Relaxed structures from a DFT study of the etch step (*O)2SiF2 + H2(g) → (*O)SiHF2 + *OH (H2 breaking the Si-O back bond) on α-quartz SiO2(0001) with 9.7 geminal silanols per nm²

They can include metastable forms, forms that only their symmetry keeps from distorting, and reference structures, such as a clean host or a free molecule. Many lattices were held, and may come from another functional. Learned potentials proposed many of the starting structures, and made any amorphous part.

A slab (2 F, 28 H, 82 O and 35 Si atoms), relaxed in r2SCAN+rVV10 with the first 56 atoms held:
147
Lattice="12.8783 0 0 -6.4392 11.153 0 0 0 25" pbc="T T F"
O 4.898 0.035 6
H 0.004 0.703 6.009
O 0.299 1.628 6
H 8.283 2.296 6.009
O 8.578 3.222 6
H 3.683 3.89 6.009
O 3.978 4.815 6
H -0.916 5.483 6.009
O -0.621 6.408 6
H 7.363 7.076 6.009
O 7.658 8.001 6
H 2.764 8.669 6.009
O 3.058 9.595 6
H -1.836 10.263 6.009
H 6.634 0.006 6.192
H 2.035 1.599 6.192
H 10.314 3.192 6.192
H 5.714 4.786 6.192
H 1.115 6.379 6.192
H -3.484 7.972 6.192
H 4.794 9.565 6.192
O 7.541 0.274 6.441
O 2.942 1.867 6.441
O -1.658 3.46 6.441
O 6.621 5.054 6.441
O 2.022 6.647 6.441
O -2.578 8.24 6.441
O 5.701 9.833 6.441
Si 4.106 0.968 7.098
Si -0.493 2.562 7.098
Si 7.786 4.155 7.098
Si 3.186 5.748 7.098
Si -1.413 7.342 7.098
Si 6.866 8.935 7.098
Si 2.267 10.528 7.098
O 9.677 0.514 7.697
O 5.077 2.107 7.697
O 0.478 3.7 7.697
O 8.757 5.293 7.697
O 4.157 6.887 7.697
O -0.442 8.48 7.697
O -5.042 10.073 7.697
O -0.869 1.538 8.291
O 7.41 3.131 8.291
O 2.81 4.724 8.291
O -1.789 6.317 8.291
O 6.49 7.911 8.291
O 1.891 9.504 8.291
O -2.709 11.097 8.291
Si 10.744 0.739 8.89
Si 6.144 2.333 8.89
Si 1.545 3.926 8.89
Si -3.054 5.519 8.89
Si 5.224 7.113 8.89
Si 0.625 8.706 8.89
Si -3.974 10.299 8.89
O 6.643 0.913 9.467
O 2.044 2.521 9.513
O 10.303 4.105 9.494
O 5.707 5.696 9.484
O 1.088 7.293 9.511
O -3.482 8.884 9.475
O 4.785 10.47 9.479
O 10.048 1.571 10.084
O 5.478 3.161 10.104
O 0.852 4.765 10.088
O 9.143 6.381 10.095
O 4.492 7.93 10.069
O -0.065 9.543 10.088
O -4.65 11.137 10.091
Si 1.743 1.47 10.708
Si 10.001 3.063 10.692
Si 5.433 4.661 10.694
Si 0.822 6.249 10.718
Si -3.748 7.88 10.713
Si 4.435 9.425 10.663
Si -0.114 11.041 10.674
O 4.853 0.134 11.285
O 0.262 1.688 11.316
O 8.539 3.286 11.336
O 3.969 4.845 11.349
O 2.956 9.682 11.26
O -0.61 6.455 11.437
O 7.715 8.198 11.427
O -1.756 3.272 11.839
O 6.562 4.92 11.823
O 1.972 6.459 11.84
O -2.585 8.109 11.811
O 5.502 9.592 11.849
O 7.41 0.115 11.853
O 2.837 1.674 11.891
Si 2.314 10.593 12.433
Si 4.174 0.986 12.472
Si -0.444 2.584 12.459
Si 7.865 4.226 12.47
Si 3.268 5.755 12.485
Si -1.332 7.407 12.532
Si 6.866 9.044 12.514
O 9.814 0.552 12.918
O 5.207 2.094 13.035
O 0.619 3.685 12.967
O 8.955 5.298 12.977
O 4.329 6.833 13.022
O -5.165 10.329 13.033
O -0.266 8.498 13.071
H -5.73 10.947 13.52
O 3.847 0 13.71
O -0.827 1.666 13.739
O 1.969 9.706 13.742
O 7.416 3.362 13.759
O 2.824 4.856 13.764
O -1.83 6.604 13.84
O 6.496 8.114 13.781
Si 10.751 0.813 14.223
Si 6.196 2.442 14.276
Si 1.522 4.047 14.255
Si -3.009 5.583 14.298
Si 5.273 7.199 14.293
Si 0.758 8.795 14.29
O -2.112 4.32 14.815
O 6.986 1.196 14.942
O 1.488 7.499 14.928
O 4.987 10.666 14.874
O 2.164 2.751 15.029
O 6.031 5.949 14.984
H 10.347 3.485 15.113
H 1.041 6.648 15.128
H 4.571 9.812 15.104
H 6.592 0.353 15.237
H -0.361 4.779 15.184
H 5.627 5.085 15.199
Si -3.165 10.825 15.159
H 8.93 1.592 15.258
O 9.893 1.747 15.257
O 5.324 3.333 15.341
O 0.606 4.947 15.263
H 7.982 6.193 15.334
H 3.386 7.841 15.297
O 4.336 8.06 15.325
H 4.386 3.107 15.42
O -0.002 9.703 15.425
H -4.565 11.1 15.447
O 8.943 6.171 15.474
F -2.845 9.303 15.476
H 1.609 2.342 15.7
H -0.809 9.335 15.805
F 4.143 0.502 16.207
